Relaxed surfaces of ZrFe3Ge2 (P63/mmc)

Miller indices refer to the conventional cell with roughly a = 4.0 Å, c = 12.5 Å. A slab's termination, or an adsorbate's site, needn't be the most stable one. Unless it was free, the lattice is the bulk crystal's, which may come from another functional.

A (11-20) slab with O added as an adsorbate (30 Fe, 20 Ge, 1 O and 10 Zr atoms, net moment 0.2 μB), relaxed in RPBE with the first 36 atoms held:
61
Lattice="6.9882 0 0 0 12.5626 0 0 0 23.0693" pbc="T T F"
Ge 4.78 1.439 6.019
Ge 4.779 4.843 6.018
Ge 2.21 7.72 6.018
Ge 2.208 11.123 6.019
Fe 2.364 1.005 6.207
Fe 2.362 5.275 6.206
Fe 4.626 7.288 6.206
Fe 4.624 11.558 6.207
Fe 0 0 6.331
Fe 0 6.281 6.332
Zr 6.937 3.142 6.557
Zr 0.051 9.421 6.557
Fe 3.494 0 8.19
Fe 5.844 0.956 8.232
Zr 3.621 3.141 8.158
Fe 5.843 5.325 8.232
Fe 3.494 6.281 8.189
Fe 1.145 7.238 8.232
Zr 3.367 9.422 8.158
Fe 1.144 11.606 8.232
Ge 1.24 1.504 8.307
Ge 1.24 4.777 8.308
Ge 5.748 7.785 8.308
Ge 5.748 11.058 8.307
Fe 0 0 10.285
Fe 2.369 0.903 10.285
Ge 4.67 1.534 10.285
Zr 0.038 3.14 10.285
Ge 4.67 4.747 10.285
Fe 2.369 5.378 10.285
Fe 0 6.281 10.285
Fe 4.619 7.184 10.285
Ge 2.318 7.815 10.285
Zr 6.951 9.422 10.285
Ge 2.318 11.028 10.285
Fe 4.619 11.659 10.285
Ge 5.734 11.067 12.235
Ge 1.24 1.503 12.254
Ge 1.231 4.78 12.263
Fe 5.84 5.34 12.33
Fe 1.149 7.224 12.324
Ge 5.767 7.808 12.295
Fe 1.119 11.632 12.348
Fe 3.507 0.002 12.386
Fe 5.85 0.958 12.353
Zr 3.606 3.154 12.381
Fe 3.492 6.276 12.367
Zr 3.368 9.405 12.375
Zr 6.959 3.127 14.018
Fe 6.981 6.286 14.233
Zr 6.948 9.548 14.193
Fe 0.031 0.03 14.359
Fe 2.356 1.024 14.352
Fe 2.366 5.28 14.362
Fe 4.594 7.243 14.355
Fe 4.692 11.562 14.402
Ge 4.744 1.489 14.523
Ge 4.783 4.813 14.536
Ge 2.182 7.73 14.533
Ge 2.326 11.144 14.452
O 6.155 10.906 15.413

A (11-20) slab (30 Fe, 20 Ge and 10 Zr atoms), relaxed in RPBE with the first 36 atoms held:
60
Lattice="6.9882 0 0 0 12.5626 0 0 0 23.0693" pbc="T T F"
Ge 4.78 1.439 6.019
Ge 4.779 4.843 6.018
Ge 2.21 7.72 6.018
Ge 2.208 11.123 6.019
Fe 2.364 1.005 6.207
Fe 2.362 5.275 6.206
Fe 4.626 7.288 6.206
Fe 4.624 11.558 6.207
Fe 0 0 6.331
Fe 0 6.281 6.332
Zr 6.937 3.142 6.557
Zr 0.051 9.421 6.557
Fe 3.494 0 8.19
Fe 5.844 0.956 8.232
Zr 3.621 3.141 8.158
Fe 5.843 5.325 8.232
Fe 3.494 6.281 8.189
Fe 1.145 7.238 8.232
Zr 3.367 9.422 8.158
Fe 1.144 11.606 8.232
Ge 1.24 1.504 8.307
Ge 1.24 4.777 8.308
Ge 5.748 7.785 8.308
Ge 5.748 11.058 8.307
Fe 0 0 10.285
Fe 2.369 0.903 10.285
Ge 4.67 1.534 10.285
Zr 0.038 3.14 10.285
Ge 4.67 4.747 10.285
Fe 2.369 5.378 10.285
Fe 0 6.281 10.285
Fe 4.619 7.184 10.285
Ge 2.318 7.815 10.285
Zr 6.951 9.422 10.285
Ge 2.318 11.028 10.285
Fe 4.619 11.659 10.285
Fe 5.843 0.956 12.335
Ge 1.24 1.504 12.261
Ge 1.24 4.776 12.26
Fe 5.844 5.325 12.335
Fe 1.146 7.237 12.335
Ge 5.749 7.786 12.26
Ge 5.749 11.058 12.261
Fe 1.146 11.606 12.336
Fe 3.494 -0.001 12.38
Zr 3.624 3.14 12.41
Fe 3.494 6.281 12.38
Zr 3.365 9.422 12.411
Zr 6.938 3.14 14.013
Zr 0.046 9.42 14.015
Fe 0 6.282 14.236
Fe 0 12.561 14.237
Fe 2.364 1.004 14.363
Fe 2.362 5.277 14.362
Fe 4.625 7.289 14.363
Fe 4.623 11.553 14.363
Ge 4.781 1.436 14.549
Ge 4.779 4.843 14.548
Ge 2.207 7.722 14.549
Ge 2.206 11.121 14.551
